Relaxed surfaces of InHf3N2 (P63/mmc)

Miller indices refer to the conventional cell with roughly a = 3.2 Å, c = 20.2 Å. A slab's termination, or an adsorbate's site, needn't be the most stable one. Unless it was free, the lattice is the bulk crystal's, which may come from another functional.

A (10-10) slab (24 Hf, 8 In and 16 N atoms), relaxed in RPBE with the first 32 atoms held:
48
Lattice="3.2376 0 0 0 20.529 0 0 0 29.0193" pbc="T T F"
Hf 0 2.631 11.238
Hf 0 7.634 11.238
N 0 11.568 11.238
N 0 19.225 11.238
N 1.619 1.304 12.173
N 1.619 8.961 12.173
Hf 1.619 12.895 12.173
Hf 1.619 17.898 12.173
Hf 0 0 13.108
In 0 5.132 13.108
Hf 0 10.265 13.108
In 0 15.397 13.108
Hf 1.619 2.631 14.042
Hf 1.619 7.634 14.042
N 1.619 11.568 14.042
N 1.619 19.225 14.042
N 0 1.304 14.977
N 0 8.961 14.977
Hf 0 12.895 14.977
Hf 0 17.898 14.977
Hf 1.619 0 15.912
In 1.619 5.132 15.912
Hf 1.619 10.265 15.912
In 1.619 15.397 15.912
Hf 0 2.631 16.846
Hf 0 7.634 16.846
N 0 11.568 16.846
N 0 19.225 16.846
N 1.619 1.304 17.781
N 1.619 8.961 17.781
Hf 1.619 12.895 17.781
Hf 1.619 17.898 17.781
In 0 5.132 7.52
Hf 1.619 2.562 8.607
Hf 1.619 7.703 8.607
N 0 1.218 9.289
N 0 9.046 9.289
In 1.619 5.132 10.301
Hf 1.619 0.079 10.4
Hf 1.619 10.186 10.4
Hf 0 10.343 18.62
Hf 0 20.45 18.62
In 0 15.397 18.718
N 1.619 11.483 19.73
N 1.619 19.311 19.73
Hf 0 12.826 20.412
Hf 0 17.967 20.412
In 1.619 15.397 21.499

A (10-10) slab (24 Hf, 8 In and 16 N atoms), relaxed in RPBE with the first 24 atoms held:
48
Lattice="3.2376 0 0 0 20.529 0 0 0 29.0193" pbc="T T F"
In 0 5.132 6.27
Hf 1.619 2.562 7.357
Hf 1.619 7.703 7.357
N 0 1.218 8.039
N 0 9.046 8.039
Hf 1.619 0.079 9.15
In 1.619 5.132 9.051
Hf 1.619 10.186 9.15
Hf 0 2.631 9.988
Hf 0 7.634 9.988
N 0 11.568 9.988
N 0 19.225 9.988
N 1.619 1.304 10.923
N 1.619 8.961 10.923
Hf 1.619 12.895 10.923
Hf 1.619 17.898 10.923
Hf 0 0 11.858
In 0 5.132 11.858
Hf 0 10.265 11.858
In 0 15.397 11.858
Hf 1.619 2.631 12.792
Hf 1.619 7.634 12.792
N 1.619 11.568 12.792
N 1.619 19.225 12.792
Hf 0 12.886 13.744
Hf 0 17.908 13.744
N 0 1.318 13.763
N 0 8.947 13.763
Hf 1.619 10.284 14.61
Hf 1.619 20.509 14.61
In 1.619 15.397 14.662
In 1.619 5.132 15.008
Hf 0 2.5 15.608
Hf 0 7.765 15.608
N 0 11.588 15.573
N 0 19.205 15.573
Hf 1.619 12.929 16.541
Hf 1.619 17.864 16.541
N 1.619 1.327 16.56
N 1.619 8.937 16.56
Hf 0 10.378 17.36
Hf 0 20.416 17.36
In 0 15.397 17.488
N 1.619 11.498 18.479
N 1.619 19.295 18.479
Hf 0 12.829 19.17
Hf 0 17.965 19.17
In 1.619 15.397 20.262

A (10-10) slab with H added as an adsorbate (1 H, 48 Hf, 16 In and 32 N atoms), relaxed in RPBE with the first 48 atoms held:
97
Lattice="6.4752 0 0 0 20.529 0 0 0 29.0193" pbc="T T F"
In 0 5.132 6.27
In 3.238 5.132 6.27
Hf 1.619 2.562 7.357
Hf 4.856 2.562 7.357
Hf 1.619 7.703 7.357
Hf 4.856 7.703 7.357
N 0 1.218 8.039
N 3.238 1.218 8.039
N 0 9.046 8.039
N 3.238 9.046 8.039
Hf 1.619 0.079 9.15
Hf 4.856 0.079 9.15
In 1.619 5.132 9.051
In 4.856 5.132 9.051
Hf 1.619 10.186 9.15
Hf 4.856 10.186 9.15
Hf 0 2.631 9.988
Hf 3.238 2.631 9.988
Hf 0 7.634 9.988
Hf 3.238 7.634 9.988
N 0 11.568 9.988
N 3.238 11.568 9.988
N 0 19.225 9.988
N 3.238 19.225 9.988
N 1.619 1.304 10.923
N 4.856 1.304 10.923
N 1.619 8.961 10.923
N 4.856 8.961 10.923
Hf 1.619 12.895 10.923
Hf 4.856 12.895 10.923
Hf 1.619 17.898 10.923
Hf 4.856 17.898 10.923
Hf 0 0 11.858
Hf 3.238 0 11.858
In 0 5.132 11.858
In 3.238 5.132 11.858
Hf 0 10.265 11.858
Hf 3.238 10.265 11.858
In 0 15.397 11.858
In 3.238 15.397 11.858
Hf 1.619 2.631 12.792
Hf 4.856 2.631 12.792
Hf 1.619 7.634 12.792
Hf 4.856 7.634 12.792
N 1.619 11.568 12.792
N 4.856 11.568 12.792
N 1.619 19.225 12.792
N 4.856 19.225 12.792
N 0.001 1.317 13.755
N 3.237 1.317 13.755
N 0.001 8.948 13.753
N 3.236 8.948 13.753
Hf 3.24 12.885 13.756
Hf 6.473 12.885 13.756
Hf 0 17.909 13.758
Hf 3.238 17.909 13.758
Hf 1.619 10.276 14.605
Hf 4.856 10.276 14.605
Hf 1.619 20.514 14.607
Hf 4.856 20.516 14.604
In 1.619 15.394 14.674
In 4.857 15.395 14.663
In 1.619 5.13 14.997
In 4.856 5.129 14.995
Hf 3.238 2.509 15.598
Hf 6.474 2.509 15.598
Hf 0 7.751 15.59
Hf 3.238 7.751 15.591
N 3.241 11.589 15.581
N 6.472 11.589 15.581
N 3.239 19.212 15.577
N 6.474 19.212 15.577
N 1.619 1.339 16.549
N 4.856 1.338 16.548
N 1.619 8.923 16.542
Hf 4.856 17.861 16.543
N 4.856 8.924 16.55
Hf 1.619 12.919 16.558
Hf 4.856 12.925 16.56
Hf 1.619 17.849 16.571
Hf 0 10.362 17.344
Hf 3.238 10.362 17.344
Hf 0.002 20.438 17.346
Hf 3.235 20.438 17.346
In 3.253 15.375 17.503
In 6.461 15.375 17.503
N 1.619 11.435 18.406
N 4.856 11.494 18.482
N 1.619 19.323 18.478
N 4.856 19.34 18.46
Hf 0.05 12.763 19.234
Hf 3.187 12.763 19.234
Hf 3.265 18.016 19.166
Hf 6.448 18.016 19.166
In 1.619 15.606 20.177
In 4.857 15.367 20.305
H 1.619 12.829 20.555

A (10-10) slab with H added as an adsorbate (1 H, 48 Hf, 16 In and 32 N atoms), relaxed in RPBE with the first 48 atoms held:
97
Lattice="6.4752 0 0 0 20.529 0 0 0 29.0193" pbc="T T F"
In 0 5.132 6.27
In 3.238 5.132 6.27
Hf 1.619 2.562 7.357
Hf 4.856 2.562 7.357
Hf 1.619 7.703 7.357
Hf 4.856 7.703 7.357
N 0 1.218 8.039
N 3.238 1.218 8.039
N 0 9.046 8.039
N 3.238 9.046 8.039
Hf 1.619 0.079 9.15
Hf 4.856 0.079 9.15
In 1.619 5.132 9.051
In 4.856 5.132 9.051
Hf 1.619 10.186 9.15
Hf 4.856 10.186 9.15
Hf 0 2.631 9.988
Hf 3.238 2.631 9.988
Hf 0 7.634 9.988
Hf 3.238 7.634 9.988
N 0 11.568 9.988
N 3.238 11.568 9.988
N 0 19.225 9.988
N 3.238 19.225 9.988
N 1.619 1.304 10.923
N 4.856 1.304 10.923
N 1.619 8.961 10.923
N 4.856 8.961 10.923
Hf 1.619 12.895 10.923
Hf 4.856 12.895 10.923
Hf 1.619 17.898 10.923
Hf 4.856 17.898 10.923
Hf 0 0 11.858
Hf 3.238 0 11.858
In 0 5.132 11.858
In 3.238 5.132 11.858
Hf 0 10.265 11.858
Hf 3.238 10.265 11.858
In 0 15.397 11.858
In 3.238 15.397 11.858
Hf 1.619 2.631 12.792
Hf 4.856 2.631 12.792
Hf 1.619 7.634 12.792
Hf 4.856 7.634 12.792
N 1.619 11.568 12.792
N 4.856 11.568 12.792
N 1.619 19.225 12.792
N 4.856 19.225 12.792
Hf 0 12.886 13.744
Hf 3.238 12.89 13.739
N 0 1.314 13.761
N 3.238 1.316 13.761
N 0 8.952 13.767
N 3.238 8.951 13.764
Hf 0 17.905 13.752
Hf 3.238 17.91 13.751
Hf 1.619 10.293 14.615
Hf 4.856 10.293 14.615
Hf 1.619 20.51 14.608
Hf 4.856 20.51 14.608
In 1.617 15.395 14.656
In 4.858 15.395 14.656
In 1.62 5.133 15.01
In 4.855 5.133 15.01
Hf 0 2.5 15.607
Hf 3.238 2.495 15.611
Hf 0 7.766 15.607
Hf 3.238 7.774 15.614
N 0 11.602 15.579
N 3.238 11.602 15.57
N 0 19.204 15.574
N 3.238 19.197 15.576
Hf 1.626 12.936 16.527
Hf 4.849 12.936 16.527
Hf 1.615 17.845 16.546
Hf 4.86 17.845 16.546
N 1.617 1.325 16.554
N 4.858 1.325 16.554
N 1.618 8.944 16.562
N 4.857 8.944 16.562
Hf 0 10.38 17.351
Hf 3.238 10.391 17.357
Hf 0 20.415 17.354
Hf 3.238 20.408 17.359
In 0 15.334 17.514
In 3.238 15.392 17.485
N 1.623 11.532 18.449
N 4.852 11.532 18.449
N 1.618 19.293 18.475
N 4.857 19.293 18.475
Hf 3.238 12.851 19.168
Hf 0 17.976 19.166
Hf 3.238 17.96 19.164
Hf 0 12.675 19.373
In 1.636 15.403 20.264
In 4.839 15.403 20.264
H 0 11.664 20.974

A (10-10) slab with OH added as an adsorbate (1 H, 48 Hf, 16 In, 32 N and 1 O atoms), relaxed in RPBE with the first 48 atoms held:
98
Lattice="6.4752 0 0 0 20.529 0 0 0 29.0193" pbc="T T F"
In 0 5.132 6.27
In 3.238 5.132 6.27
Hf 1.619 2.562 7.357
Hf 4.856 2.562 7.357
Hf 1.619 7.703 7.357
Hf 4.856 7.703 7.357
N 0 1.218 8.039
N 3.238 1.218 8.039
N 0 9.046 8.039
N 3.238 9.046 8.039
Hf 1.619 0.079 9.15
Hf 4.856 0.079 9.15
In 1.619 5.132 9.051
In 4.856 5.132 9.051
Hf 1.619 10.186 9.15
Hf 4.856 10.186 9.15
Hf 0 2.631 9.988
Hf 3.238 2.631 9.988
Hf 0 7.634 9.988
Hf 3.238 7.634 9.988
N 0 11.568 9.988
N 3.238 11.568 9.988
N 0 19.225 9.988
N 3.238 19.225 9.988
N 1.619 1.304 10.923
N 4.856 1.304 10.923
N 1.619 8.961 10.923
N 4.856 8.961 10.923
Hf 1.619 12.895 10.923
Hf 4.856 12.895 10.923
Hf 1.619 17.898 10.923
Hf 4.856 17.898 10.923
Hf 0 0 11.858
Hf 3.238 0 11.858
In 0 5.132 11.858
In 3.238 5.132 11.858
Hf 0 10.265 11.858
Hf 3.238 10.265 11.858
In 0 15.397 11.858
In 3.238 15.397 11.858
Hf 1.619 2.631 12.792
Hf 4.856 2.631 12.792
Hf 1.619 7.634 12.792
Hf 4.856 7.634 12.792
N 1.619 11.568 12.792
N 4.856 11.568 12.792
N 1.619 19.225 12.792
N 4.856 19.225 12.792
N 0.001 1.317 13.755
N 3.237 1.317 13.755
N 0.003 8.951 13.753
N 3.235 8.951 13.753
Hf 3.24 12.884 13.76
Hf 6.473 12.884 13.76
Hf 0 17.908 13.761
Hf 3.238 17.908 13.761
Hf 1.619 10.281 14.606
Hf 4.856 10.279 14.609
Hf 1.619 20.514 14.606
Hf 4.856 20.517 14.603
In 1.619 15.391 14.674
In 4.856 15.393 14.666
In 1.619 5.13 14.998
In 4.856 5.127 14.991
Hf -0.001 2.509 15.598
Hf 3.238 2.509 15.598
Hf 3.239 7.749 15.586
Hf 6.473 7.749 15.585
N 0 11.591 15.585
N 3.237 11.592 15.585
N 0 19.208 15.578
N 3.238 19.208 15.578
N 1.619 1.34 16.548
N 4.857 1.339 16.547
N 1.619 8.929 16.535
Hf 4.857 17.86 16.542
N 4.856 8.919 16.556
Hf 1.619 12.927 16.572
Hf 4.856 12.924 16.564
Hf 1.619 17.838 16.575
Hf 3.239 10.36 17.339
Hf 6.474 10.359 17.338
Hf 0.003 20.437 17.343
Hf 3.235 20.437 17.343
In 3.264 15.361 17.519
In 6.449 15.36 17.519
N 1.618 11.44 18.359
N 4.856 11.504 18.489
N 1.619 19.323 18.478
N 4.857 19.341 18.457
Hf 3.266 18.02 19.167
Hf 6.447 18.019 19.167
Hf 0.049 12.725 19.294
Hf 3.186 12.726 19.297
In 1.619 15.628 20.183
In 4.856 15.351 20.329
O 1.614 12.297 20.814
H 1.612 12.84 21.619

A (10-10) slab with OH added as an adsorbate (1 H, 48 Hf, 16 In, 32 N and 1 O atoms), relaxed in RPBE with the first 48 atoms held:
98
Lattice="6.4752 0 0 0 20.529 0 0 0 29.0193" pbc="T T F"
In 0 5.132 6.27
In 3.238 5.132 6.27
Hf 1.619 2.562 7.357
Hf 4.856 2.562 7.357
Hf 1.619 7.703 7.357
Hf 4.856 7.703 7.357
N 0 1.218 8.039
N 3.238 1.218 8.039
N 0 9.046 8.039
N 3.238 9.046 8.039
Hf 1.619 0.079 9.15
Hf 4.856 0.079 9.15
In 1.619 5.132 9.051
In 4.856 5.132 9.051
Hf 1.619 10.186 9.15
Hf 4.856 10.186 9.15
Hf 0 2.631 9.988
Hf 3.238 2.631 9.988
Hf 0 7.634 9.988
Hf 3.238 7.634 9.988
N 0 11.568 9.988
N 3.238 11.568 9.988
N 0 19.225 9.988
N 3.238 19.225 9.988
N 1.619 1.304 10.923
N 4.856 1.304 10.923
N 1.619 8.961 10.923
N 4.856 8.961 10.923
Hf 1.619 12.895 10.923
Hf 4.856 12.895 10.923
Hf 1.619 17.898 10.923
Hf 4.856 17.898 10.923
Hf 0 0 11.858
Hf 3.238 0 11.858
In 0 5.132 11.858
In 3.238 5.132 11.858
Hf 0 10.265 11.858
Hf 3.238 10.265 11.858
In 0 15.397 11.858
In 3.238 15.397 11.858
Hf 1.619 2.631 12.792
Hf 4.856 2.631 12.792
Hf 1.619 7.634 12.792
Hf 4.856 7.634 12.792
N 1.619 11.568 12.792
N 4.856 11.568 12.792
N 1.619 19.225 12.792
N 4.856 19.225 12.792
Hf 3.237 12.89 13.745
N 0 1.315 13.76
N 3.238 1.315 13.76
N 0 8.954 13.769
N 3.238 8.953 13.763
Hf 0 12.886 13.75
Hf 0 17.906 13.755
Hf 3.238 17.913 13.754
Hf 1.619 10.294 14.617
Hf 4.856 10.294 14.617
In 1.615 15.398 14.649
In 4.86 15.398 14.648
Hf 1.619 20.512 14.607
Hf 4.857 20.512 14.607
In 1.619 5.136 15.01
In 4.856 5.136 15.011
Hf 0 2.5 15.607
Hf 3.237 2.496 15.609
Hf 0 7.771 15.611
Hf 3.237 7.776 15.612
N 0 11.605 15.584
N 3.237 11.598 15.575
N 0 19.203 15.575
N 3.238 19.193 15.579
Hf 1.629 12.942 16.526
Hf 4.846 12.943 16.521
N 1.617 1.324 16.554
N 4.858 1.324 16.554
N 1.62 8.949 16.565
N 4.855 8.948 16.564
Hf 1.611 17.84 16.552
Hf 4.865 17.839 16.552
Hf 0 10.397 17.353
Hf 3.239 10.388 17.355
Hf 0 20.415 17.353
Hf 3.238 20.407 17.355
In 0 15.314 17.53
In 3.238 15.404 17.47
N 1.62 11.542 18.441
N 4.861 11.543 18.441
N 1.619 19.299 18.478
N 4.856 19.3 18.477
Hf 3.241 12.874 19.132
Hf 0 17.981 19.169
Hf 3.238 17.971 19.17
Hf 0.003 12.638 19.503
In 1.646 15.421 20.248
In 4.832 15.42 20.249
O 0.007 11.732 21.253
H 0.03 11.988 22.182

A (10-12) slab (24 Hf, 8 In and 16 N atoms), relaxed in r2SCAN:
48
Lattice="3.2006 0 0 0 21.0022 0 0 0 27.9617" pbc="T T F"
Hf 1.6 6.998 7.737
In 1.6 3.974 8.489
N 0 8.072 8.691
Hf 0 1.417 9.058
N 1.6 20.974 9.386
Hf 1.6 8.85 10.038
Hf 0 6.18 10.123
Hf 0 19.611 10.128
N 1.6 18.031 10.517
In 1.6 13.956 11.133
Hf 0 16.655 11.103
N 0 9.976 11.166
In 0 3.448 11.335
N 1.6 7.245 11.431
Hf 1.6 0.865 11.596
N 0 20.302 12.128
Hf 1.6 10.979 12.254
Hf 0 8.233 12.687
Hf 1.6 18.829 12.725
Hf 1.6 5.558 12.88
N 0 17.298 13.141
N 1.6 9.39 13.771
In 0 13.152 13.833
Hf 1.6 15.777 13.767
In 1.6 2.729 14.129
Hf 0 0.103 14.195
N 0 6.49 14.191
N 1.6 19.585 14.821
Hf 0 10.322 15.082
Hf 0 18.054 15.237
Hf 1.6 7.648 15.275
Hf 0 4.902 15.708
N 1.6 16.581 15.834
Hf 0 15.015 16.366
N 0 8.636 16.531
In 1.6 12.432 16.627
In 0 1.925 16.828
N 1.6 5.904 16.795
Hf 1.6 20.228 16.858
N 0 18.852 17.445
Hf 1.6 9.7 17.839
Hf 1.6 17.271 17.834
Hf 0 7.031 17.924
N 0 15.909 18.576
Hf 1.6 14.464 18.904
N 1.6 7.808 19.27
In 0 11.906 19.473
Hf 0 8.883 20.225

A (10-10) slab (24 Hf, 8 In and 16 N atoms), relaxed in r2SCAN with the first 24 atoms held:
48
Lattice="3.2006 0 0 0 20.2573 0 0 0 28.8592" pbc="T T F"
N 1.6 1.281 12.12
N 1.6 8.848 12.12
Hf 1.6 12.736 12.12
Hf 1.6 17.65 12.12
Hf 0 0 13.044
In 0 5.064 13.044
Hf 0 10.129 13.044
In 0 15.193 13.044
Hf 1.6 2.607 13.968
Hf 1.6 7.521 13.968
N 1.6 11.41 13.968
N 1.6 18.976 13.968
N 0 1.281 14.892
N 0 8.848 14.892
Hf 0 12.736 14.892
Hf 0 17.65 14.892
Hf 1.6 0 15.815
In 1.6 5.064 15.815
Hf 1.6 10.129 15.815
In 1.6 15.193 15.815
Hf 0 2.607 16.739
Hf 0 7.521 16.739
N 0 11.41 16.739
N 0 18.976 16.739
In 0 5.064 7.577
Hf 1.6 2.527 8.594
Hf 1.6 7.602 8.594
N 0 1.192 9.286
N 0 8.937 9.286
In 1.6 5.064 10.28
Hf 1.6 0.053 10.363
Hf 1.6 10.076 10.363
Hf 0 2.616 11.188
Hf 0 7.512 11.188
N 0 11.498 11.175
N 0 18.888 11.175
N 1.6 1.369 17.684
N 1.6 8.76 17.684
Hf 1.6 12.745 17.671
Hf 1.6 17.641 17.671
Hf 0 10.181 18.496
Hf 0 20.205 18.496
In 0 15.193 18.579
N 1.6 11.32 19.574
N 1.6 19.066 19.574
Hf 0 12.655 20.266
Hf 0 17.731 20.266
In 1.6 15.193 21.282

A (10-14) slab (30 Hf, 10 In and 20 N atoms), relaxed in r2SCAN:
60
Lattice="3.2006 0 0 0 23.093 0 0 0 26.7378" pbc="T T F"
N 1.6 9.516 7.71
Hf 0 4.947 8.157
In 0 13.482 8.342
N 0 20.68 8.27
Hf 1.6 22.165 8.286
In 0 1.75 8.382
Hf 1.6 7.615 8.481
Hf 0 10.308 8.639
N 0 17.545 8.697
Hf 1.6 19.175 8.681
Hf 1.6 16.078 8.942
N 1.6 5.523 9.516
N 0 8.335 9.922
Hf 1.6 3.487 10.47
Hf 0 20.991 10.623
In 1.6 12.011 10.804
N 1.6 19.367 10.808
Hf 0 6.211 10.931
In 1.6 0.505 10.956
Hf 0 17.793 11.029
N 1.6 16.224 11.121
Hf 0 14.596 11.306
Hf 1.6 8.947 11.351
N 0 4.205 11.946
N 1.6 6.918 12.362
Hf 0 2.172 12.942
Hf 1.6 19.64 13.028
N 0 18.031 13.229
In 0 10.657 13.324
Hf 1.6 4.893 13.369
Hf 1.6 16.439 13.369
In 0 22.221 13.414
N 0 14.847 13.509
Hf 1.6 13.238 13.71
Hf 0 7.613 13.796
N 1.6 2.867 14.375
N 0 5.58 14.792
Hf 1.6 0.838 15.387
Hf 0 18.282 15.431
N 1.6 16.654 15.617
Hf 0 15.085 15.709
Hf 0 3.574 15.807
In 1.6 9.28 15.781
N 1.6 13.511 15.93
In 1.6 20.867 15.933
Hf 0 11.887 16.115
Hf 1.6 6.298 16.268
N 0 1.45 16.816
N 1.6 4.262 17.222
Hf 1.6 16.8 17.795
N 0 15.333 18.041
Hf 1.6 13.703 18.056
Hf 0 22.57 18.098
Hf 1.6 2.171 18.257
In 0 8.035 18.356
In 0 19.396 18.395
Hf 1.6 10.713 18.451
N 0 12.199 18.467
Hf 0 4.838 18.58
N 1.6 0.269 19.028

A (0001) slab (6 Hf, 2 In and 4 N atoms), relaxed in r2SCAN with the first 5 atoms held:
12
Lattice="3.2006 0 0 -1.6003 2.7718 0 0 0 32.8002" pbc="T T F"
Hf 0 1.848 12.714
In 0 0 15.172
Hf 0 1.848 17.629
N 1.6 0.924 18.955
Hf 0 0 20.236
Hf 1.6 0.924 7.495
N 0 1.848 8.845
Hf 0 0 10.105
N 1.6 0.924 11.397
N 0 1.848 21.518
Hf 1.6 0.924 22.871
In 0 0 25.347

A (20-21) slab (48 Hf, 16 In and 32 N atoms), relaxed in r2SCAN with the first 54 atoms held:
96
Lattice="3.2006 0 0 1.6003 40.6094 0 0 0 29.8114" pbc="T T F"
In 3.201 4.674 11.941
Hf 1.6 17.294 11.878
N 3.201 31.341 11.913
N 1.6 21.173 12.144
Hf 3.201 9.727 12.287
N 3.201 38.89 12.43
In 3.201 14.779 12.633
Hf 1.6 2.16 12.695
N 1.6 28.722 12.66
Hf 1.6 32.601 12.926
Hf 1.6 7.062 13.031
Hf 3.201 19.832 12.978
N 1.6 10.942 13.296
In 3.201 24.884 13.324
Hf 1.6 37.504 13.261
N 3.201 0.773 13.527
Hf 3.201 29.937 13.67
N 1.6 18.491 13.813
N 3.201 8.323 14.043
In 3.201 34.989 14.015
Hf 1.6 22.37 14.078
Hf 3.201 12.202 14.308
Hf 1.6 27.273 14.413
Hf 3.201 40.042 14.361
Hf 3.201 17.104 14.644
In 1.6 4.485 14.707
N 1.6 31.152 14.679
N 3.201 20.984 14.909
Hf 1.6 9.537 15.052
N 1.6 38.701 15.195
In 1.6 14.59 15.398
N 3.201 28.533 15.426
Hf 3.201 1.97 15.461
Hf 1.6 19.643 15.744
Hf 3.201 32.412 15.691
Hf 3.201 6.873 15.796
Hf 3.201 37.315 16.027
N 3.201 10.752 16.061
In 1.6 24.695 16.089
N 1.6 0.584 16.292
Hf 1.6 29.748 16.435
N 3.201 18.301 16.578
N 1.6 8.133 16.808
Hf 3.201 22.181 16.843
In 1.6 34.8 16.781
Hf 1.6 12.012 17.074
Hf 1.6 39.853 17.126
Hf 3.201 27.083 17.179
Hf 1.6 16.915 17.409
N 3.201 30.963 17.444
In 3.201 4.296 17.472
N 1.6 20.794 17.675
Hf 3.201 9.348 17.818
N 3.201 38.512 17.961
Hf 1.601 7.565 7.739
In 3.201 25.236 7.862
N 3.201 8.823 8.471
Hf 1.6 22.644 8.706
In 1.601 4.689 9.068
Hf 1.6 27.688 9.052
N 3.2 21.267 9.308
Hf 1.601 9.847 9.64
N 3.201 28.975 9.829
Hf 3.201 2.253 10.095
Hf 3.201 7.194 10.213
Hf 1.6 20.062 10.308
N 3.201 11.206 10.526
In 1.6 25.058 10.563
N 1.6 0.885 10.693
N 3.2 18.588 11.021
Hf 1.6 30.031 10.984
N 1.601 8.487 11.295
Hf 3.201 22.562 11.303
Hf 1.6 12.299 11.576
Hf 3.201 27.434 11.642
Hf 1.6 40.301 11.69
Hf 1.6 1.675 18.204
In 3.201 14.397 18.154
N 1.6 28.247 18.205
Hf 3.201 19.377 18.42
Hf 1.6 32.225 18.469
Hf 1.6 37.11 18.8
N 1.6 10.447 18.925
N 3.201 0.447 19.097
Hf 3.2 29.611 19.112
N 1.6 18.174 19.422
In 3.201 34.603 19.54
Hf 3.201 11.752 19.671
Hf 3.201 39.583 19.812
Hf 3.201 16.794 20.013
N 1.6 30.669 20.266
N 1.6 38.381 20.811
In 1.6 14.205 20.854
Hf 3.201 31.953 21.05
Hf 3.201 37.005 21.401
In 1.6 34.408 22.239

A (10-18) slab (36 Hf, 12 In and 24 N atoms), relaxed in r2SCAN:
72
Lattice="3.2006 0 0 0 30.0346 0 0 0 25.7047" pbc="T T F"
Hf 0 2.881 7.644
Hf 0 10.504 7.657
N 1.6 12.029 7.83
In 0 21.622 7.931
In 0 6.06 8.032
N 0 0.959 8.236
Hf 0 13.578 8.265
N 1.6 15.15 8.312
Hf 0 28.781 8.498
Hf 0 16.555 8.768
N 0 26.642 8.791
Hf 0 24.592 8.875
Hf 1.6 8.397 9.293
Hf 1.6 1.128 9.636
In 1.6 19.139 9.572
N 0 10.045 9.719
In 1.6 4.138 10.035
N 1.6 28.983 10.008
Hf 1.6 11.568 10.114
Hf 1.6 26.793 10.3
N 0 13.123 10.354
N 1.6 24.536 10.411
Hf 1.6 22.245 10.48
Hf 1.6 14.729 10.641
Hf 0 6.451 11.235
N 1.6 8.007 11.594
Hf 0 29.098 11.596
In 0 17.14 11.694
Hf 0 9.532 11.89
N 0 26.899 11.902
Hf 0 24.648 12.006
In 0 2.081 12.064
N 0 22.41 12.094
Hf 0 20.142 12.174
N 1.6 11.087 12.28
Hf 0 12.666 12.538
Hf 1.6 4.428 13.167
N 0 6.006 13.425
Hf 1.6 26.986 13.531
In 1.6 15.012 13.64
N 1.6 24.718 13.611
Hf 1.6 22.481 13.699
Hf 1.6 7.561 13.815
N 1.6 20.229 13.803
In 1.6 29.988 14.01
N 0 9.087 14.111
Hf 1.6 18.03 14.109
Hf 1.6 10.642 14.47
Hf 0 2.365 15.064
Hf 0 24.883 15.224
N 0 22.592 15.294
N 1.6 3.97 15.351
Hf 0 20.335 15.405
Hf 0 5.525 15.591
In 0 12.955 15.67
N 0 18.145 15.697
N 1.6 7.048 15.986
Hf 0 15.966 16.068
In 0 27.989 16.133
Hf 0 8.696 16.411
Hf 1.6 22.537 16.83
Hf 1.6 0.538 16.937
N 1.6 20.486 16.913
Hf 1.6 18.347 17.206
N 0 1.943 17.393
Hf 1.6 3.515 17.44
N 1.6 16.135 17.468
In 1.6 11.034 17.673
In 1.6 25.506 17.774
N 0 5.065 17.874
Hf 1.6 6.589 18.048
Hf 1.6 14.212 18.061

A (20-23) slab (48 Hf, 16 In and 32 N atoms), relaxed in r2SCAN with the first 51 atoms held:
96
Lattice="3.2006 0 0 1.6003 41.3592 0 0 0 29.2135" pbc="T T F"
Hf 1.6 37.319 11.799
Hf 1.6 1.254 11.942
Hf 1.6 19.286 11.871
Hf 1.6 11.547 12.169
In 3.201 34.726 12.21
N 1.6 30.835 12.355
Hf 3.201 8.807 12.55
N 3.201 17.846 12.518
N 1.6 41.128 12.581
N 3.201 28.139 12.745
Hf 1.6 6.068 12.93
In 1.6 24.247 12.889
Hf 1.6 16.361 13.157
Hf 3.201 39.687 13.228
Hf 3.201 21.655 13.3
Hf 3.201 31.948 13.526
In 3.201 13.768 13.568
N 1.6 9.876 13.712
N 1.6 20.17 13.938
Hf 1.6 29.208 13.907
N 1.6 38.247 13.876
N 3.201 7.181 14.102
In 1.6 3.289 14.247
Hf 3.201 26.468 14.288
Hf 3.201 36.762 14.514
Hf 3.201 18.729 14.586
Hf 3.201 0.696 14.658
Hf 3.201 10.99 14.884
In 1.6 34.169 14.925
N 3.201 30.277 15.07
N 1.6 17.288 15.234
Hf 1.6 8.25 15.265
N 3.201 40.571 15.296
N 1.6 27.582 15.46
Hf 3.201 5.51 15.646
In 3.201 23.69 15.604
Hf 3.201 15.804 15.872
Hf 1.6 39.13 15.944
Hf 1.6 21.097 16.015
Hf 1.6 31.391 16.242
In 1.6 13.211 16.283
N 3.201 9.319 16.427
Hf 3.201 28.651 16.622
N 3.201 37.689 16.591
N 3.201 19.612 16.654
N 1.6 6.624 16.817
In 3.201 2.732 16.962
Hf 1.6 25.911 17.003
Hf 1.6 36.205 17.23
Hf 1.6 18.172 17.301
Hf 1.6 0.139 17.373
Hf 1.6 7.304 7.758
In 1.6 4.246 8.676
N 3.201 8.452 8.657
Hf 3.201 27.655 9.102
Hf 3.201 1.665 9.374
N 1.6 0.233 9.791
Hf 1.6 9.318 9.954
N 1.6 28.814 9.994
In 3.201 24.635 10.06
Hf 3.201 6.599 10.156
Hf 1.6 40.263 10.618
Hf 1.6 22.077 10.726
N 3.201 10.549 11.007
N 3.201 20.631 11.098
N 3.201 38.707 11.12
Hf 3.201 29.689 11.281
N 1.6 7.732 11.399
In 3.201 3.867 11.481
Hf 1.6 26.977 11.51
Hf 1.6 10.447 17.614
In 3.201 33.591 17.691
N 1.6 29.722 17.778
Hf 3.201 7.78 17.913
N 3.201 16.715 17.934
N 3.201 26.979 18.129
N 1.6 40.108 18.053
In 1.6 23.096 18.437
Hf 1.6 15.225 18.593
Hf 3.201 38.553 18.554
Hf 3.201 20.422 18.707
In 3.201 12.65 18.999
Hf 3.201 30.861 19.023
N 1.6 8.676 19.199
Hf 1.6 28.146 19.23
N 1.6 19.089 19.417
N 1.6 37.224 19.381
Hf 3.201 35.794 19.799
Hf 3.201 17.532 19.92
Hf 3.201 9.841 20.144
N 3.201 29.009 20.52
In 1.6 33.215 20.498
N 1.6 16.214 20.756
Hf 3.201 14.774 21.16
Hf 1.6 30.164 21.422
In 1.6 12.101 21.655
